Relaxed crystal structures

KInTe2 (I-4m2), relaxed in r2SCAN:
{"group": "I-4m2", "cell": {"a": 4.388, "c": 15.297}, "sites": [["K", "2a", 0, 0, 0], ["In", "2c", 0, 0.5, 0.25], ["Te", "4e", 0, 0, 0.3655]]}

KAuTe2 (P4/mbm), relaxed in r2SCAN:
{"group": "P4/mbm", "cell": {"a": 8.263, "c": 3.996}, "sites": [["K", "2a", 0, 0, 0], ["Au", "2d", 0, 0.5, 0], ["Te", "4h", 0.1522, 0.6522, 0.5]]}

KAuTe2 (Pmmm), relaxed in r2SCAN:
{"group": "Pmmm", "cell": {"a": 4.134, "b": 5.175, "c": 6.886}, "sites": [["K", "1a", 0, 0, 0], ["Au", "1g", 0, 0.5, 0.5], ["Te", "2t", 0.5, 0.5, 0.249]]}
